Relaxed crystal structures

BiSnTe3 (R3m), relaxed in r2SCAN+rVV10:
{"group": "R3m", "cell": {"a": 4.291, "c": 31.239}, "sites": [["Te", "3a", 0, 0, 0], ["Bi", "3a", 0, 0, 0.3999], ["Te", "3a", 0, 0, 0.7905], ["Sn", "3a", 0, 0, 0.6027], ["Te", "3a", 0, 0, 0.217]]}

PbBiTe3 (R3m), relaxed in r2SCAN+rVV10:
{"group": "R3m", "cell": {"a": 4.365, "c": 30.931}, "sites": [["Te", "3a", 0, 0, 0], ["Bi", "3a", 0, 0, 0.3972], ["Te", "3a", 0, 0, 0.7882], ["Pb", "3a", 0, 0, 0.5954], ["Te", "3a", 0, 0, 0.2068]]}

Bi7Mg5Te16 (R3m), relaxed in r2SCAN+rVV10:
{"group": "R3m", "cell": {"a": 8.626, "c": 41.424}, "sites": [["Mg", "3a", 0, 0, 0], ["Mg", "9b", 0.4982, 0.5018, -0.0029], ["Mg", "3a", 0, 0, 0.4164], ["Bi", "9b", 0.4977, 0.5023, 0.4208], ["Bi", "3a", 0, 0, 0.5739], ["Bi", "9b", 0.4988, 0.5012, 0.5727], ["Te", "3a", 0, 0, 0.1283], ["Te", "9b", 0.4923, 0.5077, 0.1254], ["Te", "3a", 0, 0, 0.8636], ["Te", "9b", 0.5009, 0.4991, 0.8644], ["Te", "3a", 0, 0, 0.2899], ["Te", "9b", 0.5008, 0.4992, 0.2907], ["Te", "3a", 0, 0, 0.7016], ["Te", "9b", 0.5047, 0.4953, 0.7029]]}

PbY3Bi4Te12 (R3m), relaxed in r2SCAN+rVV10:
{"group": "R3m", "cell": {"a": 8.746, "c": 31.294}, "sites": [["Te", "3a", 0, 0, 0], ["Te", "9b", 0.4993, 0.5007, -0.0004], ["Pb", "3a", 0, 0, 0.4002], ["Bi", "9b", 0.5018, 0.4982, 0.4045], ["Te", "3a", 0, 0, 0.7909], ["Te", "9b", 0.4979, 0.5021, 0.7909], ["Bi", "3a", 0, 0, 0.5992], ["Y", "9b", 0.5019, 0.4981, 0.6072], ["Te", "3a", 0, 0, 0.2206], ["Te", "9b", 0.505, 0.495, 0.2181]]}

PbY7Bi8Te24 (R3m), relaxed in r2SCAN+rVV10:
{"group": "R3m", "cell": {"a": 8.771, "c": 63.085}, "sites": [["Te", "3a", 0, 0, 0], ["Te", "9b", 0.4998, 0.5002, 0], ["Y", "3a", 0, 0, 0.6915], ["Y", "9b", 0.5005, 0.4995, 0.6916], ["Te", "3a", 0, 0, 0.3895], ["Te", "9b", 0.5, 0.5, 0.3894], ["Bi", "3a", 0, 0, 0.0893], ["Bi", "9b", 0.5003, 0.4997, 0.0894], ["Te", "3a", 0, 0, 0.7829], ["Te", "9b", 0.4999, 0.5001, 0.7827], ["Te", "3a", 0, 0, 0.4971], ["Te", "9b", 0.5016, 0.4984, 0.4976], ["Bi", "3a", 0, 0, 0.1938], ["Bi", "9b", 0.5006, 0.4994, 0.1903], ["Te", "3a", 0, 0, 0.8905], ["Te", "9b", 0.5009, 0.4991, 0.8907], ["Pb", "3a", 0, 0, 0.5966], ["Y", "9b", 0.5025, 0.4975, 0.5874], ["Te", "3a", 0, 0, 0.2799], ["Te", "9b", 0.5126, 0.4874, 0.2817]]}

PbLu6Bi9Te24 (R3m), relaxed in r2SCAN+rVV10:
{"group": "R3m", "cell": {"a": 8.679, "c": 62.9}, "sites": [["Te", "3a", 0, 0, 0.0013], ["Te", "9b", 0.4926, 0.5074, -0.0004], ["Bi", "3a", 0, 0, 0.6881], ["Lu", "9b", 0.4984, 0.5016, 0.693], ["Te", "3a", 0, 0, 0.389], ["Te", "9b", 0.5033, 0.4967, 0.3896], ["Bi", "3a", 0, 0, 0.0879], ["Bi", "9b", 0.4999, 0.5001, 0.0904], ["Te", "3a", 0, 0, 0.7841], ["Te", "9b", 0.4992, 0.5008, 0.7838], ["Te", "3a", 0, 0, 0.4982], ["Te", "9b", 0.4978, 0.5022, 0.4977], ["Pb", "3a", 0, 0, 0.1937], ["Bi", "9b", 0.5016, 0.4984, 0.1916], ["Te", "3a", 0, 0, 0.8929], ["Te", "9b", 0.498, 0.502, 0.8929], ["Bi", "3a", 0, 0, 0.5934], ["Lu", "9b", 0.5023, 0.4977, 0.5889], ["Te", "3a", 0, 0, 0.281], ["Te", "9b", 0.5083, 0.4917, 0.2822]]}

PbLu6Bi9Te24 (R3m), relaxed in r2SCAN:
{"group": "R3m", "cell": {"a": 8.74, "c": 64.579}, "sites": [["Te", "3a", 0, 0, 0.0028], ["Te", "9b", 0.4931, 0.5069, 0.0012], ["Bi", "3a", 0, 0, 0.689], ["Lu", "9b", 0.4981, 0.5019, 0.6937], ["Te", "3a", 0, 0, 0.3891], ["Te", "9b", 0.504, 0.496, 0.3898], ["Bi", "3a", 0, 0, 0.0873], ["Bi", "9b", 0.4995, 0.5005, 0.0898], ["Te", "3a", 0, 0, 0.7825], ["Te", "9b", 0.4996, 0.5004, 0.7824], ["Te", "3a", 0, 0, 0.4999], ["Te", "9b", 0.4968, 0.5032, 0.4994], ["Pb", "3a", 0, 0, 0.1943], ["Bi", "9b", 0.5019, 0.4981, 0.1924], ["Te", "3a", 0, 0, 0.893], ["Te", "9b", 0.4971, 0.5029, 0.893], ["Bi", "3a", 0, 0, 0.5926], ["Lu", "9b", 0.5025, 0.4975, 0.5885], ["Te", "3a", 0, 0, 0.2798], ["Te", "9b", 0.5076, 0.4924, 0.2808]]}

PbLu4Bi7Te18 (P-3m1), relaxed in r2SCAN+rVV10:
{"group": "P-3m1", "cell": {"a": 8.677, "c": 31.482}, "sites": [["Te", "1a", 0, 0, 0], ["Te", "3e", 0.5, 0, 0], ["Bi", "2d", "2/3", "1/3", 0.0657], ["Bi", "6i", 0.1668, 0.8332, 0.0656], ["Te", "2d", "1/3", "2/3", 0.1205], ["Te", "6i", 0.8332, 0.1668, 0.1209], ["Te", "2c", 0, 0, 0.2165], ["Te", "6i", 0.4977, 0.5023, 0.2158], ["Pb", "2d", "2/3", "1/3", 0.2729], ["Bi", "6i", 0.1687, 0.8313, 0.2698], ["Te", "2d", "1/3", "2/3", 0.3396], ["Te", "6i", 0.8351, 0.1649, 0.341], ["Lu", "2c", 0, 0, 0.3996], ["Lu", "6i", 0.5008, 0.4992, 0.3991], ["Te", "2d", "2/3", "1/3", 0.4488], ["Te", "6i", 0.1677, 0.8323, 0.4485]]}

Lu6Bi9MgTe24 (R3m), relaxed in r2SCAN+rVV10:
{"group": "R3m", "cell": {"a": 8.665, "c": 62.684}, "sites": [["Te", "3a", 0, 0, 0.0013], ["Te", "9b", 0.4926, 0.5074, -0.0004], ["Bi", "3a", 0, 0, 0.6881], ["Lu", "9b", 0.498, 0.502, 0.6932], ["Te", "3a", 0, 0, 0.3893], ["Te", "9b", 0.503, 0.497, 0.3899], ["Bi", "3a", 0, 0, 0.0882], ["Bi", "9b", 0.4995, 0.5005, 0.0908], ["Te", "3a", 0, 0, 0.7846], ["Te", "9b", 0.499, 0.501, 0.7843], ["Te", "3a", 0, 0, 0.499], ["Te", "9b", 0.5019, 0.4981, 0.4996], ["Bi", "3a", 0, 0, 0.1965], ["Bi", "9b", 0.5001, 0.4999, 0.193], ["Te", "3a", 0, 0, 0.8938], ["Te", "9b", 0.5009, 0.4991, 0.8941], ["Mg", "3a", 0, 0, 0.5966], ["Lu", "9b", 0.5, 0.5, 0.5903], ["Te", "3a", 0, 0, 0.2819], ["Te", "9b", 0.5027, 0.4973, 0.2817]]}

PbLu3Bi8Sc4Te24 (R3m), relaxed in r2SCAN+rVV10:
{"group": "R3m", "cell": {"a": 8.594, "c": 62.491}, "sites": [["Te", "3a", 0, 0, 0], ["Te", "9b", 0.5, 0.5, -0.0002], ["Sc", "3a", 0, 0, 0.6894], ["Sc", "9b", 0.5007, 0.4993, 0.6895], ["Te", "3a", 0, 0, 0.385], ["Te", "9b", 0.5001, 0.4999, 0.3849], ["Bi", "3a", 0, 0, 0.086], ["Bi", "9b", 0.5007, 0.4993, 0.0862], ["Te", "3a", 0, 0, 0.7808], ["Te", "9b", 0.4998, 0.5002, 0.7805], ["Te", "3a", 0, 0, 0.4956], ["Te", "9b", 0.4984, 0.5016, 0.4951], ["Pb", "3a", 0, 0, 0.192], ["Bi", "9b", 0.5018, 0.4982, 0.1894], ["Te", "3a", 0, 0, 0.8912], ["Te", "9b", 0.499, 0.501, 0.8913], ["Bi", "3a", 0, 0, 0.5926], ["Lu", "9b", 0.5026, 0.4974, 0.5876], ["Te", "3a", 0, 0, 0.2802], ["Te", "9b", 0.5089, 0.4911, 0.2816]]}

PbBi8Sc7Te24 (R3m), relaxed in r2SCAN+rVV10:
{"group": "R3m", "cell": {"a": 8.535, "c": 62.494}, "sites": [["Te", "3a", 0, 0, 0.0024], ["Te", "9b", 0.4881, 0.5119, 0.0002], ["Bi", "3a", 0, 0, 0.6879], ["Sc", "9b", 0.4981, 0.5019, 0.6931], ["Te", "3a", 0, 0, 0.3881], ["Te", "9b", 0.504, 0.496, 0.3888], ["Bi", "3a", 0, 0, 0.088], ["Bi", "9b", 0.4995, 0.5005, 0.0901], ["Te", "3a", 0, 0, 0.7843], ["Te", "9b", 0.4992, 0.5008, 0.7844], ["Te", "3a", 0, 0, 0.5005], ["Te", "9b", 0.4984, 0.5016, 0.5004], ["Pb", "3a", 0, 0, 0.1964], ["Bi", "9b", 0.5015, 0.4985, 0.1948], ["Te", "3a", 0, 0, 0.8967], ["Te", "9b", 0.5019, 0.4981, 0.8976], ["Sc", "3a", 0, 0, 0.5925], ["Sc", "9b", 0.5002, 0.4998, 0.5921], ["Te", "3a", 0, 0, 0.2824], ["Te", "9b", 0.5012, 0.4988, 0.2825]]}

PbLu6Bi9Te24 (Cm), relaxed in r2SCAN+rVV10:
{"group": "Cm", "cell": {"a": 15.008, "b": 8.676, "c": 21.492, "beta": 103.43}, "sites": [["Te", "2a", 0.0008, 0, 0.0024], ["Te", "2a", 0.4927, 0, 0.9994], ["Te", "4b", 0.7531, 0.7394, 0.9983], ["Bi", "2a", 0.6887, 0, 0.0666], ["Lu", "2a", 0.191, 0, 0.0793], ["Lu", "4b", 0.4444, 0.7462, 0.0798], ["Te", "2a", 0.3886, 0, 0.166], ["Te", "2a", 0.893, 0, 0.1684], ["Te", "4b", 0.1379, 0.7553, 0.1681], ["Bi", "2a", 0.0895, 0, 0.2676], ["Bi", "2a", 0.5901, 0, 0.2726], ["Bi", "4b", 0.8415, 0.7485, 0.2729], ["Te", "2a", 0.7844, 0, 0.3533], ["Te", "2a", 0.2844, 0, 0.3536], ["Te", "4b", 0.5348, 0.7497, 0.3533], ["Te", "2a", 0.4988, 0, 0.5001], ["Te", "2a", 0.9916, 0, 0.4963], ["Te", "4b", 0.2522, 0.741, 0.4964], ["Bi", "2a", 0.1874, 0, 0.5664], ["Lu", "2a", 0.69, 0, 0.5769], ["Lu", "4b", 0.9435, 0.7476, 0.5779], ["Te", "2a", 0.8859, 0, 0.6623], ["Te", "2a", 0.3922, 0, 0.6664], ["Te", "4b", 0.6365, 0.7578, 0.6642], ["Bi", "2a", 0.5876, 0, 0.7685], ["Pb", "2a", 0.0887, 0, 0.7678], ["Bi", "4b", 0.3422, 0.7515, 0.7727], ["Te", "2a", 0.2859, 0, 0.8526], ["Te", "2a", 0.784, 0, 0.8522], ["Te", "4b", 0.0334, 0.7465, 0.8524]]}
